Relaxed structures from a DFT study of Hf on Cu's site at the top of the slip by 1/6[11-2] on (111) in Cu (Fm-3m)

They can include metastable forms and reference structures, such as a clean host or a free molecule. Learned potentials proposed many of the starting structures, and made any amorphous part.

A guest at one site (Cu131Hf), relaxed in r2SCAN with the slip held:
132
Lattice="7.5852 -4.3793 0 0 8.7586 0 -0.5942 -0.343 22.775" pbc="T T T"
Cu 6.322 -3.649 0.986
Cu 2.529 -1.457 0.982
Cu 5.057 -1.459 0.988
Cu 1.263 0.729 0.985
Cu 3.792 0.728 0.985
Cu 6.321 0.73 0.987
Cu 0.003 2.918 0.982
Cu 2.527 2.92 0.985
Cu 5.054 2.918 0.982
Cu 1.265 5.109 0.988
Cu 3.793 5.109 0.987
Cu 0.001 7.299 0.986
Cu 5.057 -2.919 3.049
Cu 1.263 -0.73 3.044
Cu 3.795 -0.731 3.045
Cu 6.331 -0.735 3.038
Cu -0.001 1.459 3.044
Cu 2.529 1.46 3.036
Cu 5.057 1.458 3.042
Cu 6.312 3.644 3.035
Cu 1.265 3.651 3.045
Cu 3.791 3.65 3.042
Cu 0.001 5.839 3.049
Cu 2.529 5.85 3.038
Cu 3.795 -2.179 5.113
Cu 6.329 -2.192 5.115
Cu -0.021 -0.012 5.081
Cu 2.528 -0.001 5.092
Cu 5.077 -0.012 5.084
Cu 1.263 2.189 5.092
Cu 3.791 2.189 5.092
Cu 6.313 2.183 5.107
Cu 0.01 4.376 5.113
Cu 2.528 4.403 5.084
Cu 5.047 4.376 5.107
Cu 1.266 6.577 5.115
Cu 1.227 0.709 7.119
Cu 3.828 0.707 7.122
Cu 2.526 2.961 7.122
Cu 6.298 -3.665 7.161
Cu 5.078 -1.463 7.177
Cu 2.532 -1.432 7.193
Cu 6.342 0.712 7.164
Cu 0.026 2.908 7.193
Cu 5.035 2.907 7.176
Cu 1.272 5.129 7.177
Cu 3.788 5.136 7.164
Cu -0.025 7.287 7.161
Cu 1.198 -0.802 9.24
Cu -0.096 1.439 9.24
Cu 5.151 1.455 9.235
Cu 6.309 3.643 9.244
Cu 3.836 3.733 9.235
Cu 5.05 -2.91 9.251
Cu 3.838 -0.779 9.285
Cu 6.33 -0.734 9.256
Hf 2.531 1.461 9.315
Cu 1.244 3.713 9.285
Cu 0.005 5.828 9.251
Cu 2.53 5.849 9.256
Cu 4.48 -1.832 11.411
Cu 7.003 -1.795 11.39
Cu 0.69 0.398 11.375
Cu 5.721 0.382 11.39
Cu 4.432 2.559 11.364
Cu 6.988 2.582 11.375
Cu 0.654 4.795 11.411
Cu 3.192 4.763 11.39
Cu 5.73 4.76 11.375
Cu 1.947 6.962 11.39
Cu 3.232 0.327 11.525
Cu 1.899 2.636 11.525
Cu 5.732 3.309 13.442
Cu 6.992 -3.26 13.452
Cu 3.2 -1.11 13.514
Cu 5.722 -1.066 13.462
Cu 1.929 1.113 13.497
Cu 4.473 1.127 13.491
Cu 6.987 1.129 13.458
Cu 0.639 3.327 13.514
Cu 3.212 3.31 13.491
Cu 1.938 5.488 13.462
Cu 4.471 5.486 13.458
Cu 0.672 7.685 13.452
Cu 5.727 -2.529 15.522
Cu 1.931 -0.348 15.534
Cu 4.46 -0.342 15.534
Cu 6.978 -0.331 15.542
Cu 0.664 1.847 15.534
Cu 3.197 1.846 15.541
Cu 5.731 1.855 15.525
Cu 1.934 4.034 15.534
Cu 4.472 4.035 15.525
Cu 6.995 4.038 15.516
Cu 0.674 6.224 15.522
Cu 3.202 6.208 15.542
Cu 4.463 -1.802 17.589
Cu 6.99 -1.801 17.586
Cu 0.669 0.386 17.587
Cu 3.197 0.385 17.592
Cu 5.723 0.392 17.592
Cu 1.932 2.576 17.592
Cu 4.463 2.577 17.587
Cu 6.993 2.578 17.582
Cu 0.671 4.766 17.589
Cu 3.201 4.76 17.592
Cu 5.729 4.767 17.582
Cu 1.935 6.954 17.586
Cu 6.99 -3.262 19.643
Cu 3.197 -1.074 19.648
Cu 5.727 -1.072 19.646
Cu 1.934 1.116 19.644
Cu 4.461 1.119 19.649
Cu 6.992 1.118 19.644
Cu 0.669 3.306 19.648
Cu 3.199 3.304 19.649
Cu 5.727 3.307 19.644
Cu 1.936 5.496 19.646
Cu 4.464 5.496 19.644
Cu 0.67 7.684 19.643
Cu 5.727 -2.532 21.703
Cu 1.933 -0.342 21.701
Cu 4.462 -0.343 21.702
Cu 6.991 -0.342 21.704
Cu 0.671 1.845 21.701
Cu 3.196 1.845 21.704
Cu 5.728 1.846 21.703
Cu 1.934 4.036 21.702
Cu 4.463 4.037 21.703
Cu 6.992 4.037 21.7
Cu 0.67 6.226 21.703
Cu 3.199 6.225 21.704

A guest at one site (Cu131Hf), relaxed in r2SCAN with the slip held:
132
Lattice="7.5852 -4.3793 0 0 8.7586 0 -0.5942 -0.343 22.775" pbc="T T T"
Cu 6.32 -3.651 0.978
Cu 2.531 -1.461 0.978
Cu 5.068 -1.466 0.971
Cu 1.265 0.73 0.97
Cu 3.793 0.728 0.978
Cu 6.321 0.73 0.983
Cu 0.001 2.922 0.978
Cu 2.527 2.921 0.978
Cu 5.046 2.914 0.97
Cu 1.264 5.122 0.971
Cu 3.793 5.109 0.983
Cu -0.002 7.299 0.978
Cu 5.064 -2.924 3.047
Cu 1.264 -0.731 3.024
Cu 3.816 -0.744 3.015
Cu 6.33 -0.733 3.047
Cu -0.001 1.46 3.024
Cu 2.528 1.46 3.024
Cu 5.05 1.454 3.046
Cu 3.784 3.646 3.046
Cu 6.298 3.636 3.015
Cu 1.264 3.676 3.015
Cu -0.001 5.848 3.047
Cu 2.53 5.848 3.047
Cu -0.04 -0.023 5.047
Cu 2.57 -0.025 5.048
Cu 1.263 2.238 5.048
Cu 3.813 -2.197 5.107
Cu 6.34 -2.2 5.122
Cu 5.074 -0.013 5.106
Cu 3.773 2.178 5.119
Cu 6.3 2.181 5.104
Cu 0.004 4.4 5.107
Cu 2.526 4.401 5.106
Cu 5.039 4.366 5.104
Cu 1.265 6.591 5.122
Cu 6.242 -3.648 7.188
Cu 2.565 -1.529 7.197
Cu 5.055 -1.457 7.191
Hf 1.266 0.731 7.216
Cu 3.873 0.731 7.191
Cu 6.322 0.727 7.186
Cu 5.057 2.92 7.184
Cu -0.041 2.986 7.197
Cu 2.57 2.988 7.191
Cu 1.265 5.106 7.191
Cu 3.791 5.111 7.186
Cu -0.039 7.23 7.188
Cu 5.03 -2.905 9.266
Cu 3.766 -0.715 9.267
Cu 6.297 -0.728 9.285
Cu 5.09 1.475 9.267
Cu 1.264 3.619 9.267
Cu 3.822 3.671 9.267
Cu 6.34 3.66 9.251
Cu -0.001 5.809 9.266
Cu 2.518 5.817 9.285
Cu 1.252 -0.786 9.36
Cu -0.054 1.478 9.36
Cu 2.601 1.502 9.353
Cu 4.468 -1.798 11.391
Cu 6.977 -1.775 11.444
Cu 0.672 0.388 11.428
Cu 3.195 0.369 11.429
Cu 5.723 0.398 11.397
Cu 1.917 2.582 11.429
Cu 4.454 2.571 11.388
Cu 6.996 2.578 11.383
Cu 0.677 4.768 11.391
Cu 3.206 4.758 11.397
Cu 5.731 4.77 11.383
Cu 1.951 6.93 11.444
Cu 5.728 3.307 13.449
Cu 6.988 -3.261 13.466
Cu 3.202 -1.078 13.476
Cu 5.717 -1.062 13.476
Cu 1.934 1.116 13.478
Cu 4.463 1.121 13.462
Cu 6.993 1.118 13.457
Cu 0.667 3.312 13.476
Cu 3.202 3.305 13.462
Cu 1.939 5.482 13.476
Cu 4.465 5.497 13.457
Cu 0.67 7.683 13.466
Cu 5.726 -2.531 15.519
Cu 1.933 -0.345 15.526
Cu 4.459 -0.338 15.529
Cu 6.99 -0.342 15.526
Cu 0.668 1.847 15.526
Cu 3.2 1.847 15.524
Cu 5.728 1.848 15.516
Cu 1.937 4.031 15.529
Cu 4.465 4.036 15.516
Cu 6.99 4.036 15.519
Cu 0.671 6.224 15.519
Cu 3.199 6.224 15.526
Cu 4.464 -1.802 17.581
Cu 6.989 -1.803 17.582
Cu 0.669 0.386 17.577
Cu 3.197 0.388 17.584
Cu 5.727 0.389 17.58
Cu 1.935 2.574 17.584
Cu 4.463 2.577 17.579
Cu 6.991 2.575 17.577
Cu 0.672 4.766 17.581
Cu 3.2 4.765 17.58
Cu 5.726 4.767 17.577
Cu 1.933 6.954 17.582
Cu 6.992 -3.264 19.634
Cu 3.198 -1.073 19.636
Cu 5.727 -1.071 19.639
Cu 1.931 1.115 19.638
Cu 4.463 1.117 19.638
Cu 6.991 1.117 19.637
Cu 0.67 3.306 19.636
Cu 3.199 3.307 19.638
Cu 5.728 3.307 19.634
Cu 1.935 5.495 19.639
Cu 4.463 5.497 19.637
Cu 0.669 7.687 19.634
Cu 5.73 -2.534 21.69
Cu 1.935 -0.344 21.694
Cu 4.462 -0.343 21.697
Cu 6.992 -0.343 21.697
Cu 0.669 1.848 21.694
Cu 3.195 1.844 21.691
Cu 5.727 1.847 21.695
Cu 1.934 4.036 21.697
Cu 4.463 4.036 21.695
Cu 6.99 4.036 21.694
Cu 0.67 6.23 21.69
Cu 3.199 6.226 21.697

A guest at one site (Cu131Hf), relaxed in r2SCAN with the slip held:
132
Lattice="7.5852 -4.3793 0 0 8.7586 0 -0.5942 -0.343 22.775" pbc="T T T"
Cu 2.554 -1.475 0.948
Cu 0 2.949 0.948
Cu 5.032 2.905 0.949
Cu 6.32 -3.649 0.957
Cu 5.066 -1.463 0.983
Cu 1.265 0.73 0.958
Cu 3.785 0.724 0.982
Cu 6.319 0.739 0.982
Cu 2.52 2.916 0.982
Cu 1.266 5.118 0.983
Cu 3.8 5.103 0.982
Cu 0 7.298 0.957
Cu 1.309 -0.756 2.976
Cu 3.811 -0.744 3.043
Cu 6.324 -0.706 3.043
Cu -0.001 1.511 2.976
Cu 5.035 1.451 3.043
Cu 3.774 3.635 3.043
Cu 6.277 3.624 2.976
Cu 1.261 3.672 3.043
Cu 2.55 5.83 3.043
Cu 5.077 -2.931 3.057
Cu 2.508 1.448 3.057
Cu 0 5.863 3.057
Cu 3.793 -2.19 5.127
Cu 6.282 -2.121 5.128
Hf 0 0 5.129
Cu 2.607 0 5.128
Cu 5.057 0 5.127
Cu 6.282 2.121 5.127
Cu 3.793 2.19 5.127
Cu 1.303 2.258 5.128
Cu 0 4.379 5.127
Cu 2.528 4.379 5.127
Cu 4.978 4.38 5.127
Cu 1.304 6.501 5.128
Cu 5.035 -1.451 7.212
Cu 2.508 -1.448 7.198
Cu 3.812 0.744 7.211
Cu 6.324 0.706 7.21
Cu 0 2.895 7.198
Cu 2.55 2.929 7.211
Cu 5.078 2.932 7.197
Cu 1.26 5.086 7.212
Cu 3.773 5.124 7.21
Cu 6.276 -3.623 7.28
Cu 1.309 0.756 7.281
Cu 0 7.247 7.28
Cu 5.029 -2.908 9.31
Cu 1.266 -0.729 9.299
Cu 3.786 -0.725 9.274
Cu 6.317 -0.741 9.271
Cu 0.002 1.461 9.299
Cu 2.56 1.478 9.307
Cu 5.067 1.462 9.269
Cu 1.265 3.642 9.274
Cu 6.321 3.649 9.298
Cu 3.8 3.657 9.269
Cu -0.004 5.809 9.31
Cu 2.517 5.841 9.271
Cu 4.457 -1.792 11.41
Cu 6.985 -1.8 11.399
Cu 0.671 0.387 11.408
Cu 3.199 0.382 11.401
Cu 5.729 0.389 11.392
Cu 1.93 2.579 11.401
Cu 4.461 2.575 11.391
Cu 6.994 2.576 11.403
Cu 0.677 4.756 11.41
Cu 3.201 4.767 11.392
Cu 5.728 4.768 11.403
Cu 1.934 6.949 11.399
Cu 6.991 -3.261 13.46
Cu 3.195 -1.071 13.463
Cu 5.727 -1.072 13.461
Cu 1.936 1.118 13.459
Cu 4.463 1.117 13.454
Cu 6.991 1.117 13.455
Cu 0.67 3.303 13.463
Cu 3.199 3.307 13.454
Cu 5.726 3.306 13.456
Cu 1.935 5.495 13.461
Cu 4.463 5.496 13.455
Cu 0.671 7.685 13.46
Cu 5.726 -2.534 15.516
Cu 1.933 -0.341 15.518
Cu 4.463 -0.342 15.514
Cu 6.992 -0.343 15.515
Cu 0.671 1.845 15.518
Cu 3.199 1.847 15.515
Cu 5.727 1.846 15.513
Cu 1.935 4.036 15.514
Cu 4.462 4.037 15.513
Cu 6.991 4.036 15.511
Cu 0.669 6.225 15.516
Cu 3.199 6.226 15.515
Cu 4.462 -1.802 17.573
Cu 6.991 -1.803 17.57
Cu 0.667 0.385 17.572
Cu 3.199 0.387 17.573
Cu 5.727 0.387 17.572
Cu 1.935 2.577 17.573
Cu 4.464 2.577 17.57
Cu 6.99 2.578 17.569
Cu 0.671 4.765 17.573
Cu 3.198 4.767 17.572
Cu 5.728 4.764 17.569
Cu 1.934 6.956 17.57
Cu 6.99 -3.262 19.629
Cu 3.198 -1.073 19.631
Cu 5.727 -1.073 19.631
Cu 1.931 1.115 19.625
Cu 4.463 1.117 19.63
Cu 6.991 1.121 19.625
Cu 0.67 3.306 19.631
Cu 3.199 3.307 19.63
Cu 5.726 3.306 19.629
Cu 1.935 5.496 19.631
Cu 4.466 5.494 19.625
Cu 0.671 7.685 19.629
Cu 5.727 -2.53 21.688
Cu 1.935 -0.345 21.687
Cu 4.462 -0.343 21.692
Cu 6.991 -0.33 21.68
Cu 0.669 1.849 21.687
Cu 3.188 1.84 21.68
Cu 5.724 1.846 21.687
Cu 1.934 4.036 21.692
Cu 4.461 4.034 21.687
Cu 6.992 4.037 21.679
Cu 0.673 6.225 21.688
Cu 3.21 6.219 21.68

A guest at one site (Cu131Hf), relaxed in r2SCAN with the slip held:
132
Lattice="7.5852 -4.3793 0 0 8.7586 0 -0.5942 -0.343 22.775" pbc="T T T"
Cu 5.057 -1.46 0.997
Cu 7.545 -1.391 0.997
Hf 1.265 0.73 0.997
Cu 3.872 0.73 0.997
Cu 6.321 0.73 0.997
Cu 5.057 2.92 0.997
Cu 7.546 2.851 0.997
Cu 2.568 2.988 0.997
Cu 1.264 5.109 0.997
Cu 3.793 5.109 0.997
Cu 6.242 5.109 0.997
Cu 2.568 7.23 0.997
Cu 5.038 -2.906 3.082
Cu 1.265 -0.781 3.149
Cu 3.772 -0.718 3.068
Cu 6.299 -0.721 3.082
Cu -0.044 1.486 3.149
Cu 2.572 1.485 3.149
Cu 5.075 1.474 3.082
Cu 1.264 3.626 3.068
Cu 3.814 3.658 3.082
Cu 6.341 3.661 3.068
Cu 0.003 5.816 3.082
Cu 2.525 5.816 3.082
Cu 3.784 -2.187 5.142
Cu 5.05 0.006 5.142
Cu 6.33 2.193 5.143
Cu -0.002 4.37 5.142
Cu 2.53 4.37 5.142
Cu 5.064 4.385 5.143
Cu 6.296 -2.175 5.176
Cu -0.001 -0.001 5.166
Cu 2.529 0 5.168
Cu 1.264 2.191 5.168
Cu 3.818 2.204 5.176
Cu 1.264 6.54 5.176
Cu 6.32 -3.647 7.211
Cu 2.528 -1.463 7.211
Cu 5.046 -1.453 7.218
Cu 1.264 0.73 7.219
Cu 3.794 0.732 7.212
Cu 6.321 0.73 7.207
Cu -0.003 2.921 7.211
Cu 2.531 2.92 7.212
Cu 5.068 2.926 7.219
Cu 1.264 5.096 7.218
Cu 3.793 5.109 7.207
Cu 0.001 7.297 7.211
Cu 5.057 -2.919 9.269
Cu 1.265 -0.732 9.269
Cu 3.789 -0.728 9.275
Cu 6.321 -0.73 9.269
Cu -0.001 1.461 9.269
Cu 2.529 1.46 9.271
Cu 5.056 1.459 9.269
Cu 1.264 3.645 9.275
Cu 3.792 3.649 9.269
Cu 6.326 3.652 9.275
Cu 0 5.839 9.269
Cu 2.528 5.839 9.269
Cu 4.463 -1.802 11.384
Cu 6.99 -1.804 11.385
Cu 0.67 0.387 11.38
Cu 3.198 0.389 11.387
Cu 5.727 0.386 11.382
Cu 1.936 2.575 11.387
Cu 4.463 2.577 11.385
Cu 6.991 2.575 11.385
Cu 0.671 4.766 11.384
Cu 3.198 4.766 11.382
Cu 5.725 4.767 11.385
Cu 1.933 6.955 11.385
Cu 6.993 -3.264 13.44
Cu 3.198 -1.073 13.44
Cu 5.726 -1.072 13.443
Cu 1.932 1.115 13.442
Cu 4.464 1.117 13.443
Cu 6.991 1.116 13.443
Cu 0.67 3.306 13.44
Cu 3.199 3.307 13.443
Cu 5.728 3.307 13.441
Cu 1.935 5.495 13.443
Cu 4.462 5.497 13.443
Cu 0.67 7.688 13.44
Cu 5.73 -2.534 15.494
Cu 1.935 -0.344 15.499
Cu 4.462 -0.343 15.5
Cu 6.992 -0.343 15.5
Cu 0.669 1.848 15.499
Cu 3.195 1.845 15.495
Cu 5.727 1.847 15.5
Cu 1.934 4.036 15.5
Cu 4.463 4.037 15.5
Cu 6.99 4.036 15.499
Cu 0.67 6.23 15.494
Cu 3.199 6.226 15.5
Cu 4.474 -1.809 17.55
Cu 0.671 0.387 17.549
Cu 4.452 2.57 17.549
Cu 0.67 4.779 17.55
Cu 6.992 -1.8 17.557
Cu 3.2 0.385 17.557
Cu 5.727 0.387 17.561
Cu 1.933 2.579 17.557
Cu 6.988 2.576 17.557
Cu 3.198 4.766 17.561
Cu 5.725 4.764 17.557
Cu 1.937 6.955 17.557
Cu 6.99 -3.262 19.601
Cu 3.224 -1.088 19.593
Cu 5.736 -1.076 19.627
Cu 1.935 1.117 19.602
Cu 4.456 1.111 19.626
Cu 6.989 1.126 19.626
Cu 0.67 3.336 19.593
Cu 3.19 3.303 19.626
Cu 5.702 3.292 19.593
Cu 1.936 5.505 19.627
Cu 4.47 5.49 19.626
Cu 0.67 7.685 19.601
Cu 1.979 -0.369 21.62
Cu 0.67 1.898 21.62
Cu 6.947 4.011 21.62
Cu 5.747 -2.545 21.701
Cu 4.481 -0.357 21.687
Cu 6.994 -0.32 21.687
Cu 3.178 1.835 21.701
Cu 5.705 1.838 21.687
Cu 4.444 4.022 21.687
Cu 1.931 4.059 21.687
Cu 0.67 6.249 21.701
Cu 3.22 6.217 21.687

A guest at one site (Cu131Hf), relaxed in r2SCAN with the slip held:
132
Lattice="7.5852 -4.3793 0 0 8.7586 0 -0.5942 -0.343 22.775" pbc="T T T"
Cu 6.343 -3.641 1.017
Cu 2.531 -1.483 1.016
Cu 5.054 -1.483 1.017
Cu 1.284 0.742 1.002
Cu 6.301 0.742 1.003
Cu -0.018 2.933 1.016
Cu 1.243 5.118 1.017
Cu 3.793 5.086 1.003
Cu 0.018 7.313 1.017
Cu 3.793 0.678 1.084
Cu 2.484 2.946 1.084
Cu 5.101 2.945 1.084
Cu 5.058 -2.929 3.077
Cu 3.793 -0.759 3.111
Cu 1.273 -0.727 3.077
Cu 6.312 -0.727 3.077
Cu 0.007 1.466 3.077
Cu 2.527 1.459 3.101
Cu 5.058 1.459 3.103
Cu 1.239 3.664 3.111
Cu 3.793 3.651 3.103
Cu 6.346 3.664 3.111
Cu -0.007 5.845 3.077
Cu 2.527 5.83 3.077
Cu 6.321 -2.19 5.142
Cu 2.53 -0.002 5.147
Cu 5.056 -0.003 5.146
Cu 1.263 2.192 5.147
Cu 6.322 2.192 5.147
Cu 2.526 4.38 5.146
Cu 5.059 4.38 5.147
Cu 1.264 6.569 5.142
Cu 3.792 -2.202 5.153
Cu 0.011 0.006 5.154
Cu 3.792 2.189 5.155
Cu -0.011 4.386 5.153
Cu 6.32 -3.65 7.203
Cu 2.529 -1.459 7.203
Cu 5.056 -1.46 7.203
Cu 1.268 0.732 7.208
Cu 3.793 0.729 7.204
Cu 6.318 0.732 7.208
Cu 0.001 2.92 7.203
Cu 2.528 2.921 7.204
Cu 5.058 2.92 7.204
Cu 1.264 5.109 7.203
Cu 3.793 5.105 7.208
Cu 0 7.298 7.203
Cu 5.056 -2.919 9.262
Cu 1.264 -0.731 9.261
Cu 3.793 -0.73 9.265
Cu 6.321 -0.731 9.26
Cu -0.001 1.46 9.261
Cu 2.531 1.461 9.262
Cu 5.055 1.461 9.264
Cu 1.264 3.65 9.265
Cu 3.793 3.648 9.264
Cu 6.32 3.649 9.265
Cu 0 5.839 9.262
Cu 2.528 5.84 9.26
Cu 4.463 -1.804 11.378
Cu 6.991 -1.802 11.376
Cu 0.671 0.387 11.373
Cu 3.198 0.388 11.374
Cu 5.727 0.386 11.373
Cu 1.936 2.576 11.374
Cu 4.46 2.575 11.376
Cu 6.992 2.576 11.377
Cu 0.67 4.767 11.378
Cu 3.198 4.766 11.373
Cu 5.727 4.767 11.377
Cu 1.935 6.956 11.376
Cu 6.991 -3.262 13.435
Cu 3.198 -1.069 13.43
Cu 5.727 -1.072 13.436
Cu 1.933 1.116 13.434
Cu 4.463 1.116 13.434
Cu 6.99 1.117 13.436
Cu 0.673 3.304 13.43
Cu 3.198 3.307 13.434
Cu 5.723 3.304 13.43
Cu 1.935 5.496 13.436
Cu 4.462 5.495 13.436
Cu 0.671 7.686 13.435
Cu 5.727 -2.533 15.496
Cu 1.932 -0.343 15.491
Cu 4.465 -0.344 15.492
Cu 7.002 -0.349 15.485
Cu 0.669 1.845 15.491
Cu 3.199 1.847 15.483
Cu 5.728 1.844 15.492
Cu 1.935 4.039 15.492
Cu 4.461 4.038 15.492
Cu 6.98 4.03 15.484
Cu 0.67 6.226 15.496
Cu 3.199 6.239 15.485
Cu 0.645 0.372 17.527
Cu 3.198 0.386 17.536
Cu 5.752 0.372 17.527
Cu 1.933 2.577 17.536
Cu 4.463 2.577 17.537
Cu 3.198 4.795 17.527
Cu 4.464 -1.794 17.561
Cu 6.998 -1.809 17.561
Cu 6.984 2.57 17.561
Cu 0.679 4.763 17.561
Cu 5.718 4.763 17.561
Cu 1.933 6.965 17.561
Cu 6.973 -3.277 19.622
Cu 5.748 -1.082 19.622
Cu 3.198 -1.05 19.635
Cu 1.89 1.091 19.554
Cu 4.507 1.09 19.554
Cu 7.009 1.103 19.622
Cu 0.69 3.295 19.635
Cu 5.707 3.295 19.636
Cu 3.198 3.358 19.554
Cu 1.937 5.519 19.622
Cu 4.46 5.519 19.622
Cu 0.648 7.677 19.622
Cu 5.727 -2.533 21.707
Cu 1.895 -0.411 21.706
Cu 4.502 -0.412 21.707
Cu 6.991 -0.343 21.707
Cu 0.591 1.847 21.706
Hf 3.198 1.847 21.707
Cu 5.806 1.847 21.707
Cu 6.991 4.036 21.707
Cu 1.895 4.105 21.707
Cu 4.502 4.105 21.707
Cu 0.67 6.226 21.707
Cu 3.198 6.226 21.707
